Relaxed structures: amorphous SiO2/HfO2 with an oxide layer of 75% Cs and 25% Ba

Each slab has the added oxide between SiO2 below and HfO2 above. Learned potentials melted, quenched and relaxed it. DFT then relaxed only its middle, for up to 12 steps.

A slab (Ba2Cs6Hf24O101Si24), relaxed in r2SCAN:
157
Lattice="10.5 0 0 0 10.5 0 0 0 30" pbc="T T F"
O 5.09 1.649 5.113
O 2.459 2.173 5.128
O 3.092 10.142 5.095
O 7.808 2.2 5.378
O 2.63 7.328 5.402
Si 3.602 1.123 5.598
O 6.095 4.151 5.639
O 10.441 2.784 5.693
Si 6.279 2.517 5.829
O 2.141 4.635 5.786
O 0.182 6.115 5.848
O 9.418 0.23 5.856
Si 3.26 8.761 5.945
Si 1.507 3.139 6.025
Si 9.194 1.832 6.154
Si 1.749 6.162 6.178
O 4.846 8.746 6.169
O 8.343 5.433 6.285
O 9.32 8.074 6.412
Si 6.777 5.261 6.63
O 6.265 6.781 6.585
O 7.219 9.412 6.708
Si 9.443 6.507 6.784
Si 8.832 9.543 6.809
Si 6.088 8.315 7.075
O 3.617 1.126 7.229
O 6.202 2.205 7.428
O 2.619 8.9 7.423
O 1.699 2.822 7.62
O 8.988 1.961 7.779
O 1.749 6.509 7.786
O 6.53 4.688 8.129
Si 3.077 2.262 8.256
O 9.324 9.931 8.307
O 4.138 3.494 8.356
O 9.465 6.393 8.415
Si 5.746 3.326 8.506
Si 2.61 7.685 8.498
O 5.972 8.357 8.708
O 3.969 6.852 8.811
Si 9.393 0.908 8.944
O 0.354 1.113 9.652
O 1.656 8.229 9.663
O 3.007 1.802 9.804
Si 4.979 7.713 9.802
O 6.019 2.846 10.037
Si 9.295 6.521 10.016
O 8.299 1.018 10.075
O 8.905 8.057 10.478
O 8.054 5.617 10.595
O 3.978 8.775 10.633
O 0.121 6.169 10.919
O 5.683 6.82 10.919
Si 2.372 8.756 10.981
O 6.281 0.331 11.234
Si 0.677 0.945 11.236
Si 3.063 2.683 11.205
O 3.045 4.234 11.291
Si 5.929 1.9 11.363
O 1.621 10.094 11.463
Si 8.01 0.693 11.635
Si 6.912 6.029 11.709
O 1.68 2.051 11.922
O 9.786 0.998 12.048
O 4.424 2.1 12.033
O 2.13 7.629 12.135
Si 8.713 8.289 12.076
O 7.322 2.093 12.341
Si 0.694 6.759 12.346
O 8.186 9.751 12.448
O 7.623 7.218 12.64
O 6.276 4.957 12.657
O 10.13 7.944 12.81
Ba 3.781 5.688 13.182
O 1.03 5.726 13.476
Cs 10.049 3.229 13.84
Cs 2.874 0.126 13.965
Cs 6.341 3.228 14.913
Cs 6.577 9.378 14.894
O 4.836 7.18 15.41
O 0.702 0.889 15.549
Cs 9.701 6.547 15.761
O 8.298 1.696 16.561
O 3.505 4.884 16.733
Hf 9.869 0.431 16.834
O 8.834 9.227 16.801
O 7.004 5.351 16.915
Hf 5.156 6.144 16.949
Cs 2.814 8.87 17.262
Ba 2.539 2.096 17.697
O 0.911 0.151 18.158
O 0.903 3.89 18.161
O 1.027 6.895 18.222
O 6.227 7.573 18.236
O 6.395 0.013 18.289
O 6.107 3.318 18.311
Hf 7.502 1.826 18.391
Hf 2.333 5.359 18.391
O 8.742 6.953 18.5
O 3.947 6.612 18.629
Hf 7.899 8.851 18.592
Hf 7.753 5.19 18.829
O 8.971 0.516 18.914
O 8.745 3.369 18.937
O 3.428 4.076 19.476
O 4.112 1.55 19.624
Hf 10.424 7.09 19.898
O 4.088 9.011 19.904
Hf 5.302 0.048 20.025
Hf 5.081 3.32 20.018
Hf 0.017 3.734 19.963
Hf 5.181 7.391 19.989
O 9.315 8.83 20.026
Hf 0.165 10.43 19.998
O 6.291 5.346 20.258
O 9.272 5.371 20.283
O 0.907 1.881 20.391
O 1.314 5.377 20.401
O 6.62 1.771 20.462
O 1.26 8.792 20.468
O 6.652 8.841 20.458
O 0.118 0.094 22.097
O 5.367 0.088 22.109
O 0.113 3.589 22.098
O 5.363 3.583 22.111
O 0.115 7.091 22.099
O 5.364 7.079 22.11
O 2.647 0.088 22.293
O 7.895 0.086 22.303
O 2.643 3.592 22.295
O 7.89 3.583 22.311
O 2.644 7.091 22.295
O 7.893 7.086 22.306
Hf 1.529 1.839 22.576
Hf 6.778 1.834 22.598
Hf 1.528 5.34 22.579
Hf 6.778 5.335 22.597
Hf 1.53 8.84 22.579
Hf 6.781 8.836 22.593
Hf 4.113 0.087 23.69
Hf 9.37 0.087 23.688
Hf 4.111 3.588 23.691
Hf 9.37 3.585 23.69
Hf 4.112 7.087 23.691
Hf 9.368 7.087 23.689
O 0.166 1.84 24.055
O 2.966 1.839 24.106
O 5.408 1.834 24.07
O 8.223 1.833 24.123
O 0.164 5.338 24.056
O 2.966 5.341 24.111
O 5.409 5.332 24.07
O 8.224 5.338 24.119
O 0.164 8.842 24.054
O 2.965 8.838 24.113
O 5.408 8.836 24.06
O 8.222 8.838 24.119

A slab (Ba2Cs6Hf24O101Si24), relaxed in r2SCAN:
157
Lattice="10.5 0 0 0 10.5 0 0 0 30" pbc="T T F"
O 4.387 8.602 5.069
O 2.157 7.042 5.209
O 7.006 9.18 5.234
O 1.742 9.541 5.287
O 4.971 0.527 5.479
O 9.665 8.575 5.496
Si 2.89 8.423 5.644
Si 5.517 9.542 5.785
O 5.868 2.868 5.923
O 2.182 4.626 5.948
O 10.315 5.756 5.888
O 10.125 0.453 6.016
O 7.888 6.806 5.992
O 8.047 4.34 6.093
Si 8.16 8.385 6.067
Si 0.329 9.527 6.106
O 3.144 2.26 6.232
Si 1.388 6 6.186
Si 4.702 1.822 6.39
O 0.4 2.81 6.407
Si 8.85 5.644 6.557
Si 1.938 3.24 6.711
Si 7.188 3.207 6.815
Si 9.874 1.693 6.988
O 8.286 2.009 6.971
O 3.113 8.473 7.261
O 5.635 9.435 7.399
O 0.643 9.047 7.644
O 1.496 6.551 7.717
O 8.072 8.752 7.662
O 4.987 1.571 7.983
O 8.966 5.626 8.181
Si 1.843 8.073 8.185
O 1.97 3.516 8.296
O 6.578 3.609 8.285
Cs 4.84 6.114 8.29
O 10.328 1.296 8.473
Si 6.776 9.222 8.526
Si 5.465 2.67 9.072
O 7.257 0.071 9.288
O 4.16 3.499 9.508
Si 2.593 3.048 9.712
O 2.371 8.212 9.658
O 6.128 8.291 9.682
O 2.186 1.473 9.801
Si 9.156 5.281 9.771
Si 0.569 1.09 9.926
O 8.687 3.769 10.149
O 0.2 5.516 10.223
O 5.945 2.01 10.421
O 0.318 10.105 10.431
O 8.18 6.336 10.492
Si 6.915 0.759 10.732
O 0.033 2.204 10.95
O 2.102 3.854 10.983
Si 2.665 7.883 11.236
O 2.519 6.289 11.34
Si 5.794 8.586 11.292
Si 9.097 2.764 11.411
Si 1.312 5.205 11.397
O 8.155 1.431 11.46
O 4.232 8.251 11.521
O 6.088 10.16 11.582
O 9.437 8.31 11.665
Si 8.351 7.147 11.908
Si 0.119 9.437 11.963
O 1.589 8.634 12.122
O 6.832 7.737 12.165
O 9.078 3.576 12.771
O 0.638 5.146 12.825
O 8.735 6.161 13.087
O 10.354 10.416 13.114
Si 9.68 4.894 13.611
Cs 2.917 0.526 14.077
Cs 7.979 9.718 14.988
O 9.739 4.798 15.143
O 1.496 2.107 15.929
O 6.496 2.655 16.386
O 5.508 10.057 16.354
Cs 3.605 4.323 16.598
O 2.412 9.775 16.55
Ba 9.343 2.783 16.841
O 3.674 7.288 16.991
Hf 1.977 1.04 17.41
Hf 6.103 1.175 17.486
O 8.021 0.533 17.598
Cs 6.683 6.033 17.639
Hf 4.205 9.034 17.6
Ba 1.192 7.831 17.678
O 4.041 0.995 18.034
O 0.218 0.617 18.265
O 2.173 2.639 18.794
O 5.708 8.539 18.864
O 9.529 8.435 19.217
O 2.768 9.036 19.201
Hf 8.933 10.323 19.246
O 9.822 3.248 19.283
O 4.644 4.02 19.372
O 6.119 1.867 19.489
Hf 3.948 2.127 19.807
O 7.68 4.825 19.933
Hf 0.654 1.938 20.133
O 7.333 10.122 20.503
O 10.167 5.962 20.627
O 5.629 6.316 20.722
O 9.837 0.618 20.751
O 2.348 1.039 20.763
Hf 5.991 4.407 20.844
Cs 2.604 5.75 20.783
Hf 5.993 8.266 20.78
O 4.659 0.197 20.904
Hf 9.281 4.188 20.955
Hf 9.724 7.753 21.101
Hf 2.783 9.622 21.125
Hf 6.344 1.115 21.367
O 4.74 2.796 21.63
O 0.589 3.22 21.613
O 1.044 8.434 21.579
O 7.657 2.902 21.658
O 7.833 7.876 21.662
O 4.209 8.294 21.689
O 2.606 4.407 23.299
O 6.108 4.404 23.298
O 9.606 4.407 23.297
O 2.613 9.653 23.294
O 6.108 9.656 23.297
O 9.614 9.658 23.293
O 2.61 1.879 23.485
O 6.105 1.878 23.489
O 9.607 1.881 23.491
O 2.607 7.128 23.495
O 6.111 7.126 23.486
O 9.603 7.13 23.492
Hf 0.858 2.997 23.777
Hf 4.356 2.998 23.78
Hf 7.855 2.996 23.78
Hf 0.857 8.244 23.777
Hf 4.36 8.244 23.778
Hf 7.857 8.246 23.777
Hf 2.61 0.408 24.876
Hf 6.106 0.411 24.88
Hf 9.609 0.409 24.878
Hf 2.604 5.658 24.885
Hf 6.107 5.66 24.882
Hf 9.602 5.659 24.883
O 0.862 9.613 25.249
O 7.861 9.619 25.245
O 0.861 1.554 25.301
O 4.355 1.559 25.308
O 7.855 1.559 25.307
O 0.855 4.363 25.253
O 4.354 4.366 25.255
O 7.855 4.366 25.253
O 0.851 6.805 25.307
O 4.36 6.807 25.305
O 7.853 6.811 25.312
O 4.361 9.616 25.251

A slab (Ba2Cs6Hf24O101Si24), relaxed in r2SCAN:
157
Lattice="10.5 0 0 0 10.5 0 0 0 30" pbc="T T F"
O 1.002 2.716 5.142
O 2.104 0.169 5.205
O 2.278 7.878 5.163
O 9.487 4.816 5.259
O 1.642 5.239 5.27
O 3.65 2.209 5.407
O 10.461 9.365 5.466
Si 0.465 4.179 5.684
Si 1.547 9.244 5.745
Si 2.14 1.703 5.756
O 4.192 6.049 5.849
O 9.032 7.354 5.85
O 7.857 9.764 5.812
O 6.905 5.936 5.907
Si 2.596 6.413 5.869
O 5.622 3.816 6.006
Si 8.516 5.862 6.12
O 6.033 1.217 6.178
Si 9.152 8.893 6.278
Si 4.952 2.414 6.354
Si 5.515 5.344 6.521
Si 6.982 0.121 6.881
O 0.287 3.91 7.274
O 1.738 9.137 7.349
O 2.01 1.713 7.393
O 2.138 6.531 7.423
O 8.753 5.523 7.684
O 6.092 9.52 7.711
O 8.085 0.843 7.864
O 4.447 2.524 7.905
O 9.304 9.105 7.913
O 5.449 5.414 8.158
Si 2.284 7.912 8.246
O 3.814 0.083 8.273
Si 3.244 1.565 8.435
Si 9.769 4.477 8.374
O 3.886 8.082 8.494
Si 9.271 0.089 8.743
Si 4.805 9.402 8.682
O 0.062 0.82 9.124
O 8.892 3.369 9.135
O 0.147 5.295 9.441
O 1.504 7.828 9.66
Si 5.399 5.061 9.762
O 2.784 1.994 9.898
O 8.414 10.19 10.142
O 4.04 4.279 10.184
Cs 8.232 7.402 10.153
O 5.289 9.622 10.229
O 6.77 4.305 10.318
Si 8.187 3.518 10.572
O 5.352 6.469 10.574
Si 2.991 3.246 10.863
Si 0.298 4.97 11
O 7.971 2.113 11.311
O 1.565 3.985 11.257
Si 1.563 7.678 11.276
Si 8.3 0.518 11.51
O 9.312 4.398 11.478
O 0.612 6.386 11.707
O 3.088 7.381 11.681
Si 5.47 9.797 11.841
O 0.899 8.966 11.945
Si 4.625 6.914 11.997
O 6.949 10.399 12.224
O 3.54 2.689 12.26
O 4.329 0.194 12.534
O 9.593 0.346 12.48
O 5.435 8.283 12.452
O 1.75 0.82 12.808
Si 0.56 10.212 12.944
O 4.69 5.81 13.114
Si 3.286 1.307 13.167
Ba 2.53 4.691 14.043
O 1.503 6.879 14.544
O 0.416 9.735 14.462
O 3.469 1.787 14.654
Cs 8.292 5.267 14.691
Cs 7.859 0.143 15.478
Cs 4.909 7.43 15.542
Hf 0.861 8.14 15.767
O 9.316 8.017 16.156
O 2.511 4.251 16.476
Cs 1.107 1.301 16.587
O 5.26 10.182 16.568
O 7.204 3.168 16.693
O 2.434 9.068 16.685
O 10.078 3.754 16.808
Ba 4.697 2.786 16.853
O 0.668 6.726 17.333
O 7.189 6.53 17.438
Hf 1.082 4.826 17.655
Hf 3.934 9.75 17.796
Hf 9.153 7.163 17.949
Hf 8.487 3.489 18.044
O 4.002 1.104 18.665
O 9.137 1.77 18.846
O 4.475 5.14 18.841
O 9.591 5.255 18.792
O 4.893 8.245 18.856
O 9.981 8.617 18.965
Hf 6.171 6.205 19.106
O 1.804 4.501 19.442
O 7.266 4.444 19.534
O 1.575 1.731 19.763
O 2.42 9.518 19.816
O 7.818 6.968 19.996
Cs 7.387 9.968 20.144
Hf 10.308 1.64 20.43
Hf 3.374 1.389 20.502
Hf 3.333 5.105 20.451
Hf 0.738 8.445 20.472
O 2.386 7.055 20.589
Hf 3.914 8.386 20.627
Hf 8.818 5.314 20.681
O 4.044 3.211 20.987
O 4.933 6.632 21.014
O 9.794 3.45 21.082
O 10.186 6.765 21.113
O 10.29 10.231 21.087
O 4.578 10.298 21.103
O 1.098 1.546 22.709
O 6.345 1.542 22.697
O 1.101 5.044 22.715
O 6.348 5.049 22.699
O 1.098 8.539 22.708
O 6.346 8.541 22.703
O 3.818 1.535 22.897
O 9.074 1.545 22.898
O 3.824 5.038 22.905
O 9.075 5.041 22.902
O 3.822 8.535 22.903
O 9.073 8.543 22.896
Hf 4.935 3.287 23.18
Hf 10.192 3.293 23.197
Hf 4.941 6.788 23.191
Hf 10.192 6.792 23.194
Hf 4.936 10.287 23.186
Hf 10.19 10.292 23.188
Hf 2.354 1.534 24.293
Hf 7.601 1.541 24.282
Hf 2.357 5.035 24.299
Hf 7.602 5.041 24.285
Hf 2.354 8.533 24.294
Hf 7.604 8.542 24.285
O 6.31 3.294 24.648
O 1.062 3.286 24.672
O 3.506 3.281 24.716
O 8.75 3.29 24.718
O 1.062 6.794 24.67
O 3.506 6.783 24.721
O 6.311 6.793 24.664
O 8.751 6.794 24.712
O 1.062 10.291 24.66
O 3.505 10.284 24.718
O 6.31 10.297 24.654
O 8.751 10.292 24.711

A slab (Ba2Cs6Hf24O101Si24), relaxed in r2SCAN:
157
Lattice="10.5 0 0 0 10.5 0 0 0 30" pbc="T T F"
O 3.56 4.599 5.068
O 1.228 3.155 5.271
O 6.222 5.467 5.322
O 5.62 2.829 5.394
O 1.014 5.761 5.42
O 0.452 0.403 5.665
Si 5.069 4.354 5.714
Si 2.032 4.522 5.719
O 8.871 6.285 5.735
O 6.392 0.08 5.779
O 6.923 8.059 5.843
O 0.21 8.219 5.925
Si 7.275 6.494 6.077
Si 0.953 1.858 6.231
Si 10.4 6.647 6.222
Si 6.131 1.59 6.346
Si 10.399 9.663 6.598
Si 7.186 9.444 6.658
O 2.431 1.623 6.841
O 8.786 9.761 6.768
O 7.603 1.926 6.905
O 10.278 2.245 7.286
O 4.848 4.446 7.321
O 2.263 4.556 7.331
O 5.017 1.381 7.499
O 8.531 4.134 7.661
O 7.056 6.276 7.668
Si 8.781 2.547 7.793
O 0.083 6.417 7.832
Si 3.51 1.493 8.033
O 0.661 9.747 8.043
O 6.623 9.384 8.193
Si 3.548 4.322 8.29
Si 7.683 5.137 8.599
O 3.064 0.186 8.842
O 3.448 2.837 8.938
O 8.744 1.806 9.238
Si 1.672 10.002 9.253
O 3.561 5.452 9.401
Si 10.279 6.187 9.409
O 8.722 5.883 9.561
O 6.698 4.412 9.667
Si 6.387 9.4 9.799
O 2.289 8.636 9.866
O 0.602 4.981 10.079
O 4.824 9.487 10.203
O 1.074 0.556 10.317
O 0.021 7.503 10.287
O 9.306 9.724 10.304
Si 8.618 0.704 10.415
O 7.039 0.267 10.479
O 6.891 8.036 10.461
Si 3.582 8.686 10.847
Si 3.728 5.609 10.991
O 3.99 7.186 11.237
Si 6.58 4.496 11.346
Si 9.851 8.538 11.301
O 1.187 2.915 11.435
O 4.937 4.728 11.549
Si 0.616 1.445 11.593
Si 0.929 4.534 11.64
O 9.472 1.347 11.672
Cs 4.507 1.727 11.735
O 2.456 5.147 11.854
O 7.203 5.887 11.913
Si 7.117 7.515 12.013
O 6.971 3.202 12.136
O 3.12 9.532 12.148
O 8.691 7.989 12.264
O 0.512 8.98 12.334
O 1.319 0.825 12.931
O 0.026 4.869 12.866
Si 1.757 9.734 13.053
O 6.209 8.048 13.183
Cs 3.641 6.804 14.183
Cs 8.384 1.837 14.488
O 2.101 9.258 14.507
Cs 8.672 6.195 14.648
Cs 0.968 4.077 15.954
Cs 5.096 9.603 16.062
Ba 4.791 3.26 16.555
Ba 0.758 9.497 16.593
O 3.33 5.574 16.749
O 10.205 1.346 16.782
O 10.197 7.117 16.902
O 6.577 1.392 16.954
O 3.221 1.292 17.066
O 5.302 5.017 18.522
Hf 3.203 6.316 18.496
O 1.986 8.076 18.481
O 8.365 5.41 18.619
Hf 10.168 1.67 18.652
O 8.438 2.821 18.659
O 1.409 2.867 18.706
O 1.261 5.559 18.719
Hf 10.005 6.661 18.728
O 4.963 7.658 18.671
O 8.13 7.921 18.688
Hf 6.905 1.442 18.846
O 4.916 2.314 18.929
Hf 2.927 1.45 18.954
Hf 6.663 6.406 19.138
O 1.101 0.236 19.166
O 8.759 0.295 19.247
O 6.386 10.168 19.756
O 3.455 10.243 19.939
Hf 1.667 9.055 20.148
O 3.276 5.067 20.156
Hf 8.243 9.151 20.186
Hf 4.963 3.86 20.262
Hf 8.487 4.039 20.3
Hf 1.367 4.166 20.274
Hf 4.888 8.907 20.269
O 10.213 8.212 20.37
O 10.102 5.252 20.537
O 6.759 2.578 20.707
O 10.174 2.671 20.706
O 6.692 5.132 20.656
O 3.132 2.628 20.75
O 3.195 7.797 20.789
O 6.657 7.797 20.77
O 1.431 3.769 22.382
O 4.934 3.773 22.379
O 8.425 3.776 22.383
O 1.447 9.019 22.375
O 4.941 9.022 22.375
O 8.433 9.023 22.381
O 1.436 1.243 22.571
O 4.94 1.247 22.57
O 8.438 1.246 22.573
O 1.44 6.491 22.574
O 4.94 6.494 22.577
O 8.44 6.497 22.584
Hf 3.188 2.361 22.859
Hf 6.688 2.365 22.862
Hf 10.187 2.359 22.864
Hf 3.191 7.61 22.861
Hf 6.688 7.613 22.867
Hf 10.192 7.607 22.864
Hf 1.438 5.023 23.967
Hf 4.936 5.023 23.967
Hf 8.435 5.024 23.971
Hf 1.442 10.272 23.959
Hf 4.941 10.275 23.959
Hf 8.439 10.276 23.964
O 3.187 3.729 24.334
O 6.681 3.731 24.34
O 10.182 3.727 24.337
O 3.195 8.98 24.332
O 6.685 8.982 24.339
O 10.197 8.978 24.331
O 3.189 0.922 24.384
O 6.691 0.925 24.387
O 10.19 0.918 24.39
O 3.186 6.173 24.392
O 6.686 6.174 24.396
O 10.192 6.169 24.397

A slab (Ba2Cs6Hf24O101Si24), relaxed in r2SCAN:
157
Lattice="10.5 0 0 0 10.5 0 0 0 30" pbc="T T F"
O 8.038 7.598 5.084
O 9.515 9.741 5.106
O 1.297 8.131 5.169
O 1.598 0.231 5.333
O 1.614 5.299 5.286
O 8.597 4.931 5.469
O 2.584 2.646 5.583
O 6.602 9.758 5.562
Si 8.099 9.102 5.713
Si 0.568 9.525 5.667
O 4.185 0.449 6.044
Si 8.619 6.443 6.048
Si 1.216 6.733 6.01
O 0.085 3.268 6.081
Si 1.607 3.85 6.091
Si 2.69 1.112 6.166
O 10.165 6.702 6.449
Si 9.147 3.828 6.545
O 7.977 2.748 6.711
Si 5.559 10.349 6.702
O 2.138 6.81 7.345
O 8.351 9.051 7.325
O 0.426 9.484 7.293
O 6.371 1.012 7.449
O 7.773 6.522 7.42
O 2.039 4.202 7.609
O 2.243 1.185 7.736
O 9.152 0.88 7.911
Si 7.746 1.691 7.906
O 5.19 9.317 7.934
O 9.245 4.48 8.053
Si 9.56 9.828 8.081
Si 2.451 5.575 8.357
Si 8.066 5.465 8.601
O 4.051 5.562 8.603
O 6.657 4.666 8.68
Si 2.871 1.364 9.237
O 4.489 1.244 9.281
O 7.254 1.933 9.432
Si 5.445 5.567 9.415
O 5.9 7.167 9.519
Si 5.289 8.726 9.453
O 9.627 9.418 9.616
O 1.593 5.752 9.692
O 2.583 2.78 10.042
O 8.56 6.132 9.96
O 2.052 0.257 10.088
Si 5.95 1.111 10.067
O 3.879 8.544 10.226
O 6.114 9.973 10.188
O 5.284 4.75 10.816
Si 9.257 9.718 11.19
Cs 9.318 3.012 11.334
Si 1.471 5.875 11.29
O 5.772 2.027 11.399
Si 8.93 6.645 11.447
O 8.256 0.337 11.6
Si 1.683 0.106 11.664
Si 2.467 3.01 11.656
O 10.484 6.311 11.685
O 8.722 8.226 11.699
Si 3.537 8.257 11.819
Si 5.366 3.526 11.903
O 1.596 4.359 11.909
O 2.514 6.946 11.859
O 0.213 10.02 11.893
O 1.767 1.659 12.261
O 2.721 9.589 12.341
O 3.843 3.314 12.443
O 8.021 5.864 12.491
O 4.754 7.944 12.74
O 6.355 3.921 13.088
Si 7.544 4.906 13.802
Ba 6.883 8.203 13.918
O 8.748 3.989 14.252
Cs 8.05 1.245 14.505
O 6.8 5.903 14.819
Cs 3.712 5.973 14.879
O 7.44 9.259 16.065
O 2.299 7.678 16.787
Cs 9.933 7.145 17.001
Cs 0.247 2.554 17.103
Cs 6.205 4.004 17.075
O 5.151 0.823 17.407
Hf 6.536 9.928 17.628
O 7.936 1.186 17.811
O 3.227 2.946 17.921
O 5.138 8.542 17.932
O 4.005 5.7 18.047
Hf 3.418 7.575 18.262
Hf 3.976 1.392 18.854
O 8.294 3.769 19.153
O 2.759 10.166 19.183
Hf 2.993 4.483 19.331
O 1.038 3.85 19.366
Hf 7.853 1.85 19.609
O 2.145 6.45 19.637
O 7.242 9.998 19.61
O 5.777 2.422 19.675
O 6.777 6.348 19.75
O 9.712 6.816 20.192
O 9.754 1.646 20.338
Hf 8.367 5.237 20.424
O 3.265 2.692 20.461
O 4.487 4.849 20.826
O 4.511 8.335 20.928
O 4.505 0.563 21.028
Ba 9.745 9.577 21.041
Hf 0.705 2.899 21.058
Hf 0.873 6.235 21.143
Hf 2.877 9.814 21.12
Hf 5.604 6.521 21.215
Hf 6.111 9.808 21.201
Hf 5.002 2.977 21.416
O 9.965 4.499 21.461
O 1.585 8.187 21.647
O 1.661 0.902 21.667
O 7.059 1.091 21.677
O 1.939 4.588 21.72
O 6.866 4.599 21.719
O 7.019 8.084 21.762
O 3.353 2.829 23.317
O 8.605 2.829 23.321
O 3.355 6.329 23.314
O 8.607 6.328 23.319
O 3.355 9.829 23.315
O 8.605 9.829 23.319
O 0.825 2.83 23.512
O 6.075 2.827 23.511
O 0.826 6.33 23.511
O 6.079 6.328 23.51
O 0.826 9.829 23.507
O 6.077 9.829 23.511
Hf 1.941 1.08 23.798
Hf 7.192 1.079 23.803
Hf 1.94 4.58 23.798
Hf 7.192 4.577 23.802
Hf 1.942 8.079 23.796
Hf 7.193 8.079 23.801
Hf 4.604 2.826 24.902
Hf 9.855 2.828 24.905
Hf 4.605 6.328 24.898
Hf 9.856 6.329 24.904
Hf 4.605 9.827 24.901
Hf 9.858 9.828 24.902
O 0.503 1.077 25.325
O 3.31 1.081 25.273
O 5.752 1.078 25.328
O 8.561 1.081 25.278
O 0.502 4.579 25.326
O 3.309 4.583 25.272
O 5.75 4.577 25.323
O 8.559 4.58 25.277
O 0.504 8.079 25.324
O 3.31 8.082 25.271
O 5.752 8.077 25.324
O 8.561 8.081 25.276

A slab (Ba2Cs6Hf24O101Si24), relaxed in r2SCAN:
157
Lattice="10.5 0 0 0 10.5 0 0 0 30" pbc="T T F"
O 6.117 7.909 5.113
O 3.55 8.438 5.051
O 0.806 8.001 5.246
O 8.722 7.001 5.284
O 2.307 5.9 5.493
O 5.354 0.035 5.71
Si 2.321 7.546 5.673
Si 4.986 8.916 5.738
O 6.654 5.325 5.754
Si 7.18 6.887 5.843
O 6.625 2.439 6.115
Si 10.06 7.42 6.15
Si 6.469 0.862 6.635
O 7.717 10.283 6.579
O 0.992 3.598 6.686
Si 6.401 3.985 6.696
Si 1.484 5.181 6.741
O 0.138 6.085 6.911
O 9.618 8.591 7.202
O 4.889 4.062 7.266
O 7.299 7.582 7.329
O 2.421 7.739 7.288
O 4.834 8.659 7.344
Si 8.091 9.01 7.566
O 7.447 4.266 7.895
Si 1.266 2.675 8.021
O 2.571 5.163 7.967
O 0.709 1.144 8.134
Si 3.432 8.661 8.138
O 2.777 10.134 8.131
O 2.889 2.609 8.212
O 6.251 1.048 8.26
Si 3.678 4.028 8.332
Si 1.44 10.475 9.013
O 7.778 9.528 9.061
O 0.735 3.455 9.35
Si 7.478 4.903 9.351
O 0.683 9.05 9.424
Si 6.813 0.246 9.583
O 8.872 5.663 9.637
O 3.662 8.143 9.62
O 4.161 4.322 9.847
O 6.213 5.868 9.765
O 5.46 10.213 10.289
O 7.42 3.651 10.378
O 1.665 0.624 10.476
O 7.639 1.013 10.739
Si 5.022 5.339 10.765
Si 0.789 3.383 10.968
Si 0.475 8.489 10.961
Si 9.448 5.782 11.152
Si 3.469 7.936 11.192
O 9.89 7.329 11.269
O 10.336 2.138 11.444
O 0.22 4.83 11.448
O 4.132 6.491 11.468
O 1.89 7.896 11.531
O 2.213 3.204 11.734
Si 0.615 0.736 11.782
O 10.497 9.747 11.843
Si 4.942 10.473 11.803
O 3.971 1.235 11.889
Si 7.213 4.026 11.944
O 5.702 4.621 12.058
O 4.161 9.062 12.149
O 8.286 5.267 12.212
Si 7.62 1.1 12.403
O 6.219 0.238 12.774
Si 2.889 2.081 12.783
O 7.341 2.701 12.817
O 1.607 1.021 13.031
O 8.84 0.607 13.223
O 3.428 2.62 14.138
Cs 2.369 5.347 14.055
Cs 7.709 8.972 14.961
Cs 9.89 2.388 15.401
Cs 2.325 9.93 15.353
O 0.866 4.652 16.123
O 10.334 8.947 16.165
Cs 5.438 1.831 16.387
Ba 9.852 6.384 16.921
Cs 4.818 7.034 16.891
O 7.439 7.286 17.349
O 8.214 0.409 17.388
O 1.077 0.813 17.695
Hf 9.995 10.031 17.687
Ba 1.984 3.904 18.299
O 3.489 1.794 18.983
O 0.748 6.103 19.012
O 6.213 2.22 19.069
O 6.128 5.474 19.097
O 3.456 5.983 19.074
O 0.88 9.016 19.073
O 3.441 9.082 19.124
O 6.26 9.228 19.115
O 8.666 5.534 19.22
O 8.835 9.111 19.167
O 8.748 2.274 19.26
Hf 7.354 7.341 19.31
Hf 2.249 0.263 19.373
Hf 7.4 0.455 19.418
Hf 7.342 3.893 19.674
Hf 2.131 7.415 19.683
O 0.564 3.817 20.465
O 0.63 0.553 20.576
Hf 4.674 2.173 20.663
Hf 4.697 5.577 20.67
Hf 10.084 5.635 20.678
Hf 4.869 9.164 20.689
Hf 9.975 2.225 20.808
O 5.863 7.362 20.776
Hf 10.036 9.077 20.799
O 5.881 0.46 20.885
O 8.614 0.341 21.136
O 5.935 3.849 21.052
O 3.451 3.877 21.104
O 8.671 7.421 21.091
O 3.34 0.354 21.162
O 0.72 7.417 21.16
O 3.406 7.409 21.238
O 8.635 3.933 21.259
O 9.782 2.149 22.844
O 4.533 2.152 22.846
O 4.534 5.641 22.845
O 9.782 5.646 22.844
O 4.536 9.141 22.84
O 9.788 9.143 22.844
O 2.003 2.144 23.035
O 7.253 2.146 23.038
O 2.004 5.643 23.035
O 7.254 5.644 23.041
O 2.008 9.144 23.043
O 7.259 9.143 23.033
Hf 3.12 0.396 23.325
Hf 8.371 0.396 23.321
Hf 3.123 3.895 23.327
Hf 8.372 3.895 23.327
Hf 3.123 7.393 23.322
Hf 8.374 7.393 23.326
Hf 0.534 2.144 24.429
Hf 5.785 2.144 24.431
Hf 0.536 5.643 24.43
Hf 5.785 5.642 24.432
Hf 0.535 9.143 24.431
Hf 5.788 9.142 24.424
O 4.488 0.397 24.796
O 6.93 0.391 24.846
O 9.736 0.398 24.797
O 4.489 3.901 24.805
O 9.74 3.901 24.802
O 4.492 7.395 24.795
O 9.742 7.396 24.802
O 1.679 0.396 24.854
O 1.683 3.892 24.852
O 6.933 3.891 24.856
O 1.685 7.392 24.852
O 6.935 7.396 24.853
